Relaxed structures: I4/mmm In(101) on P21/c Co2Al9(101)

13 cells of In(101) on 2 of Co2Al9(101), with [1-7-1] along [010]; the film is strained by +4.7% and +4.2% in the plane and −7.5% along its normal. The learned potential PET-MAD placed the film on the substrate, for up to three pairs of terminations. DFT then relaxed up to 6 Å on each side of the interface, with the rest of the substrate held and the rest of the film rigid, and the same atoms of each slab alone.

The interface (Al90Co20In65), relaxed in r2SCAN+rVV10:
175
Lattice="-12.4311 0 0 -6.2156 -10.8744 0 0 0 36" pbc="T T F"
Al -13.8 -9.55 6.536
Al -7.584 -9.55 6.536
Al -12.496 -1.086 6.833
Al -6.281 -1.086 6.833
Al -14.651 -6.212 6.971
Al -8.436 -6.212 6.971
Al -16.179 -8.368 7.148
Al -9.964 -8.368 7.148
Al -13.165 -3.656 7.228
Al -6.95 -3.656 7.228
Al -9.7 -0.164 7.444
Al -3.484 -0.164 7.444
Al -10.98 -5.437 7.535
Al -4.764 -5.437 7.535
Al -10.427 -2.767 7.673
Al -4.211 -2.767 7.673
Co -17.975 -9.897 7.771
Co -11.76 -9.897 7.771
Al -12.457 -7.715 8.079
Al -6.241 -7.715 8.079
Co -13.122 -5.57 8.665
Co -6.906 -5.57 8.665
Al -8.11 -1.857 8.854
Al -1.894 -1.857 8.854
Al -13.719 -9.949 9.206
Al -7.503 -9.949 9.206
Al -9.019 -4.503 9.175
Al -2.804 -4.503 9.175
Al -14.819 -7.267 9.516
Al -8.603 -7.267 9.516
Al -11.719 -0.893 9.459
Al -5.504 -0.893 9.459
Al -16.909 -9.033 9.784
Al -10.693 -9.033 9.784
Al -12.158 -3.598 9.841
Al -5.942 -3.598 9.841
Al -11.249 -6.279 10.123
Al -5.034 -6.279 10.123
Co -10.033 -2.557 10.173
Co -3.817 -2.557 10.173
Al -9.331 -0.378 10.702
Al -3.115 -0.378 10.702
Co -14.816 -9.072 11.134
Co -8.6 -9.072 11.134
Al -13.614 -5.429 11.172
Al -7.398 -5.429 11.172
Al -12.669 -8.063 11.504
Al -6.454 -8.063 11.504
Al -8.012 -2.624 11.522
Al -1.796 -2.624 11.522
Al -10.029 -4.415 11.785
Al -3.813 -4.415 11.785
Al -13.137 -10.726 11.862
Al -6.921 -10.726 11.862
Al -11.118 -1.656 12.146
Al -4.902 -1.656 12.146
Al -15.768 -7.092 12.187
Al -9.553 -7.092 12.187
Al -16.749 -9.708 12.481
Al -10.52 -9.702 12.489
Co -11.7 -6.05 12.523
Co -5.488 -6.056 12.526
Al -12.437 -3.885 13.036
Al -6.217 -3.882 13.043
Al -14.336 -8.899 13.543
Co -13.162 -1.689 13.484
Co -6.944 -1.7 13.48
Al -8.106 -8.909 13.56
Al -13.795 -6.091 13.85
Al -9.091 -0.673 13.823
Al -2.887 -0.671 13.836
Al -7.538 -6.085 13.891
Al -11.732 -7.881 14.144
Al -5.498 -7.869 14.154
Al -8.609 -3.35 14.268
Al -2.398 -3.335 14.262
Al -18.4 -10.582 14.524
Al -12.172 -10.602 14.509
Al -4.378 -5.15 14.474
Al -10.642 -5.144 14.536
Co -16.264 -9.549 14.891
Co -10.042 -9.543 14.922
Al -11.27 -2.383 14.875
Al -5.04 -2.38 14.891
Al -9.302 -7.372 15.342
Al -15.467 -7.412 15.469
Co -14.811 -5.185 15.859
Co -8.601 -5.197 15.893
Al -7.376 -1.518 15.984
Al -1.179 -1.498 15.971
Al -14.212 -9.693 16.158
Al -7.985 -9.615 16.282
Al -6.463 -4.149 16.329
Al -12.697 -4.139 16.357
Al -10.06 -0.573 16.435
Al -3.885 -0.524 16.448
Al -13.028 -6.77 16.457
Al -6.946 -6.817 16.672
Al -11.218 -8.659 16.82
Al -5 -8.688 16.767
Al -9.592 -3.275 16.907
Al -3.337 -3.247 16.947
Al -4.364 -5.82 17.087
Al -10.518 -5.957 17.217
Co -11.675 -2.175 17.316
Co -5.457 -2.111 17.377
Al -12.341 -0.004 17.832
Al -12.477 -10.792 17.917
Co -13.268 -8.603 17.964
Co -6.86 -8.73 18.145
In -14.524 -6.417 18.79
In -8.185 -5.145 18.844
In -9.17 -7.996 18.892
In -13.742 -2.442 18.91
In -7.49 -2.202 19.082
In -15.234 -9.637 19.161
In -11.501 -4.386 19.236
In -5.155 -4.047 19.233
In -5.23 -7.218 19.426
In -10.273 -1.529 19.419
In -3.881 -1.071 19.351
In -11.989 -8.586 20.111
In -7.459 -10.202 20.196
In -14.209 -4.536 21.197
In -8.289 -6.225 21.846
In -12.787 -10.855 21.898
In -16.05 -10.812 21.941
In -9.64 -9.301 21.937
In -14.878 -7.73 21.872
In -10.383 -3.41 21.942
In -11.703 -6.307 21.969
In -4.83 -5.324 21.967
In -7.258 -3.087 21.975
In -13.117 -1.574 22.007
In -5.817 -8.507 22.076
In -3.876 -2.18 22.075
In -17.731 -10.628 24.474
In -14.384 -9.791 24.474
In -11.037 -8.955 24.474
In -7.69 -8.118 24.474
In -4.343 -7.282 24.474
In -13.428 -6.446 24.474
In -10.081 -5.609 24.474
In -6.734 -4.772 24.474
In -3.387 -3.936 24.474
In -12.471 -3.099 24.474
In -9.124 -2.263 24.474
In -5.778 -1.427 24.474
In -2.431 -0.59 24.474
In -7.218 -10.059 26.94
In -16.302 -9.222 26.94
In -12.955 -8.386 26.94
In -9.608 -7.549 26.94
In -6.262 -6.713 26.94
In -15.346 -5.876 26.94
In -11.999 -5.04 26.94
In -8.652 -4.203 26.94
In -5.305 -3.367 26.94
In -1.958 -2.53 26.94
In -11.043 -1.694 26.94
In -7.696 -0.857 26.94
In -4.349 -0.021 26.94
In -12.486 -10.318 29.531
In -9.139 -9.481 29.531
In -5.792 -8.645 29.531
In -14.876 -7.808 29.531
In -11.529 -6.972 29.531
In -8.182 -6.135 29.531
In -4.836 -5.299 29.531
In -13.92 -4.462 29.531
In -10.573 -3.626 29.531
In -7.226 -2.789 29.531
In -3.879 -1.953 29.531
In -12.964 -1.116 29.531
In -9.617 -0.28 29.531

The strained slab of I4/mmm In(101) alone (In65), relaxed in r2SCAN+rVV10:
65
Lattice="-12.4311 0 0 -6.2156 -10.8744 0 0 0 24" pbc="T T F"
In -7.096 -10.106 6.945
In -16.18 -9.27 6.945
In -12.833 -8.433 6.945
In -9.486 -7.596 6.945
In -6.139 -6.76 6.945
In -15.224 -5.924 6.945
In -11.877 -5.087 6.945
In -8.53 -4.251 6.945
In -5.183 -3.414 6.945
In -1.836 -2.578 6.945
In -10.921 -1.741 6.945
In -7.574 -0.905 6.945
In -4.227 -0.068 6.945
In -12.368 -10.37 9.536
In -9.021 -9.533 9.536
In -5.674 -8.697 9.536
In -14.758 -7.86 9.536
In -11.411 -7.024 9.536
In -8.065 -6.187 9.536
In -4.718 -5.351 9.536
In -13.802 -4.514 9.536
In -10.455 -3.678 9.536
In -7.108 -2.841 9.536
In -3.761 -2.005 9.536
In -12.846 -1.168 9.536
In -9.499 -0.332 9.536
In -17.636 -10.627 11.998
In -14.289 -9.79 11.998
In -10.942 -8.954 11.998
In -7.596 -8.117 11.998
In -4.249 -7.281 11.998
In -13.333 -6.444 11.998
In -9.986 -5.608 11.998
In -6.639 -4.771 11.998
In -3.292 -3.935 11.998
In -12.377 -3.098 11.998
In -9.03 -2.262 11.998
In -5.683 -1.425 11.998
In -2.336 -0.589 11.998
In -7.123 -10.058 14.464
In -16.207 -9.221 14.464
In -12.861 -8.385 14.464
In -9.514 -7.548 14.464
In -6.167 -6.712 14.464
In -15.251 -5.875 14.464
In -11.904 -5.039 14.464
In -8.558 -4.202 14.464
In -5.211 -3.366 14.464
In -1.864 -2.529 14.464
In -10.948 -1.693 14.464
In -7.601 -0.856 14.464
In -4.254 -0.02 14.464
In -12.391 -10.316 17.055
In -9.044 -9.48 17.055
In -5.697 -8.643 17.055
In -14.782 -7.807 17.055
In -11.435 -6.971 17.055
In -8.088 -6.134 17.055
In -4.741 -5.298 17.055
In -13.825 -4.461 17.055
In -10.479 -3.625 17.055
In -7.132 -2.788 17.055
In -3.785 -1.952 17.055
In -12.869 -1.115 17.055
In -9.522 -0.279 17.055

The interface (Al90Co20In65), relaxed in r2SCAN+rVV10:
175
Lattice="-12.4311 0 0 -6.2156 -10.8744 0 0 0 38.4" pbc="T T F"
Al -9.249 -4.188 7.655
Al -3.034 -4.188 7.655
Al -13.796 -9.359 8.342
Al -7.58 -9.359 8.342
Co -8.516 -2.074 8.291
Co -2.301 -2.074 8.291
Al -12.68 -0.977 8.602
Al -6.464 -0.977 8.602
Al -14.465 -6.417 8.67
Al -8.249 -6.417 8.67
Al -16.242 -8.37 8.944
Al -10.027 -8.37 8.944
Al -13.115 -3.681 8.954
Al -6.899 -3.681 8.954
Al -9.709 -0.131 8.999
Al -3.493 -0.131 8.999
Al -10.994 -5.528 9.257
Al -4.778 -5.528 9.257
Al -10.499 -2.714 9.465
Al -4.284 -2.714 9.465
Co -17.978 -9.909 9.567
Co -11.763 -9.909 9.567
Al -12.407 -7.73 10.009
Al -6.192 -7.73 10.009
Co -13.124 -5.579 10.485
Co -6.909 -5.579 10.485
Al -8.152 -1.857 10.603
Al -1.937 -1.857 10.603
Al -9.038 -4.527 10.901
Al -2.822 -4.527 10.901
Al -13.723 -9.946 10.997
Al -7.507 -9.946 10.997
Al -11.715 -0.896 11.223
Al -5.5 -0.896 11.223
Al -14.834 -7.253 11.301
Al -8.618 -7.253 11.301
Al -16.888 -9.055 11.581
Al -10.672 -9.055 11.581
Al -12.176 -3.583 11.595
Al -5.961 -3.583 11.595
Al -11.225 -6.232 11.916
Al -5.009 -6.232 11.916
Co -10.038 -2.574 11.96
Co -3.823 -2.574 11.96
Al -9.329 -0.383 12.456
Al -3.114 -0.383 12.456
Co -14.816 -9.067 12.922
Co -8.6 -9.067 12.922
Al -13.617 -5.417 12.952
Al -7.401 -5.417 12.952
Al -12.661 -8.05 13.244
Al -6.445 -8.05 13.244
Al -8.01 -2.611 13.285
Al -1.795 -2.611 13.285
Al -13.137 -10.726 13.646
Al -6.921 -10.726 13.646
Al -10.029 -4.415 13.569
Al -3.813 -4.415 13.569
Al -4.896 -1.668 13.942
Al -15.771 -7.076 13.954
Al -9.578 -7.1 13.954
Al -11.092 -1.673 13.961
Al -16.719 -9.705 14.271
Al -10.511 -9.735 14.273
Co -11.718 -6.065 14.319
Co -5.495 -6.071 14.303
Al -12.441 -3.88 14.8
Al -6.214 -3.887 14.79
Al -8.123 -8.916 15.317
Co -13.138 -1.683 15.287
Co -6.938 -1.707 15.286
Al -14.354 -8.836 15.359
Al -7.615 -6.105 15.592
Al -13.855 -6.066 15.657
Al -2.853 -0.686 15.696
Al -9.057 -0.64 15.656
Al -11.737 -7.878 15.918
Al -5.502 -7.868 15.91
Al -8.7 -3.327 15.963
Al -2.351 -3.342 16.062
Al -4.371 -5.194 16.242
Al -18.387 -10.569 16.262
Al -12.199 -10.584 16.268
Al -10.653 -5.19 16.274
Al -4.954 -2.36 16.634
Co -10.053 -9.587 16.723
Co -16.259 -9.534 16.741
Al -11.253 -2.38 16.688
Al -9.272 -7.471 17.223
Al -15.636 -7.373 17.421
Co -8.674 -5.279 17.601
Co -14.867 -5.189 17.732
Al -6.664 -4.059 17.66
Al -7.323 -1.468 17.825
Al -1.041 -1.435 17.852
Al -14.156 -9.646 18.032
Al -7.988 -9.698 18.078
Al -12.701 -4.138 18.114
Al -13.115 -6.802 18.237
Al -6.75 -6.66 18.229
Al -10.078 -0.538 18.27
Al -3.966 -0.516 18.378
Al -11.461 -8.892 18.499
Al -5.335 -8.902 18.481
Al -9.535 -3.337 18.635
Al -3.049 -3.005 18.672
Al -10.647 -5.933 18.906
Al -4.619 -4.992 18.966
Co -5.393 -2.462 19.023
Co -11.562 -2.217 19.173
In -18.463 -10.749 20.372
In -14.61 -5.651 20.449
In -6.258 -0.284 20.354
In -8.463 -6.821 20.513
In -7.258 -3.635 20.518
In -15.215 -9.075 20.696
In -9.166 -9.979 20.817
In -5.189 -7.006 20.803
In -13.651 -2.454 20.792
In -12.098 -7.723 20.993
In -11.298 -4.286 20.977
In -9.581 -1.523 20.992
In -4.282 -2.735 21.329
In -8.734 -5.021 23.052
In -13.241 -9.601 23.203
In -9.658 -8.197 23.241
In -1.067 -0.229 23.238
In -16.566 -10.191 23.257
In -6.452 -7.883 23.315
In -15.392 -6.895 23.253
In -5.524 -4.614 23.3
In -7.601 -1.896 23.284
In -4.325 -0.543 23.278
In -12.224 -5.96 23.394
In -2.118 -3.636 23.38
In -11.162 -2.641 23.448
In -14.535 -10.81 25.793
In -11.188 -9.974 25.793
In -7.841 -9.137 25.793
In -16.926 -8.301 25.793
In -13.579 -7.464 25.793
In -10.232 -6.628 25.793
In -6.885 -5.791 25.793
In -3.538 -4.955 25.793
In -12.622 -4.118 25.793
In -9.275 -3.282 25.793
In -5.929 -2.445 25.793
In -2.582 -1.609 25.793
In -11.666 -0.772 25.793
In -9.27 -10.543 28.258
In -5.923 -9.707 28.258
In -15.007 -8.87 28.258
In -11.66 -8.034 28.258
In -8.313 -7.197 28.258
In -4.967 -6.361 28.258
In -14.051 -5.524 28.258
In -10.704 -4.688 28.258
In -7.357 -3.851 28.258
In -4.01 -3.015 28.258
In -13.095 -2.178 28.258
In -9.748 -1.342 28.258
In -6.401 -0.505 28.258
In -16.433 -10.284 30.849
In -13.086 -9.448 30.849
In -9.739 -8.611 30.849
In -6.393 -7.775 30.849
In -15.477 -6.938 30.849
In -12.13 -6.102 30.849
In -8.783 -5.265 30.849
In -5.436 -4.429 30.849
In -2.089 -3.592 30.849
In -11.174 -2.756 30.849
In -7.827 -1.919 30.849
In -4.48 -1.083 30.849
In -1.133 -0.246 30.849

The interface (Al90Co20In65), relaxed in r2SCAN+rVV10:
175
Lattice="-12.4311 0 0 -6.2156 -10.8744 0 0 0 35.84" pbc="T T F"
Co -8.288 -1.691 6.545
Co -2.072 -1.691 6.545
Al -13.838 -10.061 6.613
Al -7.623 -10.061 6.613
Al -12.252 -1.224 6.814
Al -6.036 -1.224 6.814
Al -14.802 -6.154 7.02
Al -8.586 -6.154 7.02
Al -13.369 -3.697 7.11
Al -7.154 -3.697 7.11
Al -16.128 -8.427 7.221
Al -9.912 -8.427 7.221
Al -11.094 -5.42 7.535
Al -4.878 -5.42 7.535
Al -10.181 -2.88 7.511
Al -3.965 -2.88 7.511
Al -9.813 -0.213 7.504
Al -3.597 -0.213 7.504
Co -17.982 -9.917 7.834
Co -11.766 -9.917 7.834
Al -12.534 -7.746 7.923
Al -6.319 -7.746 7.923
Co -13.172 -5.593 8.64
Co -6.957 -5.593 8.64
Al -8.033 -1.818 8.851
Al -1.817 -1.818 8.851
Al -13.623 -9.883 9.321
Al -7.407 -9.883 9.321
Al -9.057 -4.554 9.258
Al -2.841 -4.554 9.258
Al -14.81 -7.278 9.547
Al -8.595 -7.278 9.547
Al -11.7 -0.916 9.5
Al -5.484 -0.916 9.5
Al -12.137 -3.589 9.702
Al -5.922 -3.589 9.702
Al -16.932 -9.006 9.816
Al -10.717 -9.006 9.816
Al -11.276 -6.296 10.113
Al -5.06 -6.296 10.113
Co -10.003 -2.561 10.164
Co -3.787 -2.561 10.164
Al -9.321 -0.366 10.677
Al -3.106 -0.366 10.677
Co -14.821 -9.061 11.171
Co -8.605 -9.061 11.171
Al -13.588 -5.405 11.179
Al -7.372 -5.405 11.179
Al -12.674 -8.055 11.543
Al -6.459 -8.055 11.543
Al -7.999 -2.625 11.516
Al -1.784 -2.625 11.516
Al -10.029 -4.415 11.802
Al -3.813 -4.415 11.802
Al -13.137 -10.726 11.88
Al -6.921 -10.726 11.88
Al -15.787 -7.084 12.201
Al -9.564 -7.081 12.205
Al -11.118 -1.656 12.163
Al -4.902 -1.656 12.163
Al -16.747 -9.708 12.5
Al -10.529 -9.713 12.489
Co -5.496 -6.052 12.565
Co -11.709 -6.048 12.569
Al -12.425 -3.864 13.044
Al -6.221 -3.871 13.027
Co -13.162 -1.685 13.505
Co -6.952 -1.686 13.498
Al -14.335 -8.917 13.553
Al -8.116 -8.909 13.557
Al -2.879 -0.673 13.831
Al -13.795 -6.051 13.857
Al -7.587 -6.058 13.863
Al -9.108 -0.674 13.858
Al -11.734 -7.884 14.145
Al -5.525 -7.881 14.186
Al -8.622 -3.343 14.278
Al -2.397 -3.34 14.274
Al -18.398 -10.573 14.542
Al -12.17 -10.584 14.538
Al -10.635 -5.13 14.536
Al -4.421 -5.132 14.52
Co -10.032 -9.553 14.913
Co -16.252 -9.545 14.938
Al -5.058 -2.367 14.885
Al -11.263 -2.348 14.911
Al -15.492 -7.392 15.359
Al -9.293 -7.396 15.375
Co -14.837 -5.208 15.906
Co -8.629 -5.214 15.919
Al -7.398 -1.502 15.999
Al -1.179 -1.506 16.029
Al -14.153 -9.6 16.229
Al -7.975 -9.612 16.241
Al -12.672 -4.141 16.307
Al -6.488 -4.15 16.308
Al -6.916 -6.81 16.526
Al -10.095 -0.501 16.51
Al -3.847 -0.541 16.463
Al -13.155 -6.794 16.573
Al -11.323 -8.711 16.73
Al -4.983 -8.71 16.854
Al -9.552 -3.217 16.935
Al -3.373 -3.246 16.901
Al -4.41 -5.956 17.126
Al -10.633 -5.949 17.162
Co -5.468 -2.161 17.318
Co -11.681 -2.153 17.377
Al -12.341 -10.837 17.885
Al -6.23 -10.837 17.953
In -8.289 -5.397 18.72
In -14.484 -5.233 18.721
In -7.095 -8.353 19.05
In -7.531 -2.275 18.973
In -5.36 -4.316 19.148
In -13.7 -2.329 19.07
In -14.547 -9.78 19.178
In -9.941 -9.298 19.203
In -11.316 -4.166 19.221
In -12.317 -7.287 19.39
In -4.013 -1.542 19.37
In -10.235 -1.222 19.408
In -16.419 -7.55 19.488
In -6.671 -10.772 21.477
In -12.693 -9.321 21.685
In -7.87 -4.82 21.691
In -8.977 -7.981 21.804
In -14.596 -6.391 21.821
In -15.911 -10.067 21.861
In -5.746 -7.441 21.862
In -11.256 -5.758 21.863
In -4.418 -3.947 21.904
In -13.651 -3.209 21.912
In -10.349 -2.637 21.941
In -7.054 -1.63 21.866
In -3.757 -0.248 21.916
In -8.385 -10.12 24.341
In -17.469 -9.284 24.341
In -14.122 -8.447 24.341
In -10.775 -7.611 24.341
In -7.429 -6.774 24.341
In -4.082 -5.938 24.341
In -13.166 -5.101 24.341
In -9.819 -4.264 24.341
In -6.472 -3.428 24.341
In -3.125 -2.592 24.341
In -12.21 -1.755 24.341
In -8.863 -0.919 24.341
In -5.516 -0.082 24.341
In -13.65 -10.387 26.807
In -10.303 -9.551 26.807
In -6.956 -8.714 26.807
In -16.04 -7.878 26.807
In -12.694 -7.041 26.807
In -9.347 -6.205 26.807
In -6 -5.368 26.807
In -2.653 -4.532 26.807
In -11.737 -3.695 26.807
In -8.391 -2.859 26.807
In -5.044 -2.022 26.807
In -1.697 -1.186 26.807
In -10.781 -0.349 26.807
In -6.487 -10.646 29.398
In -15.571 -9.81 29.398
In -12.224 -8.973 29.398
In -8.877 -8.137 29.398
In -5.53 -7.3 29.398
In -14.615 -6.464 29.398
In -11.268 -5.627 29.398
In -7.921 -4.791 29.398
In -4.574 -3.954 29.398
In -13.658 -3.118 29.398
In -10.312 -2.281 29.398
In -6.965 -1.445 29.398
In -3.618 -0.608 29.398
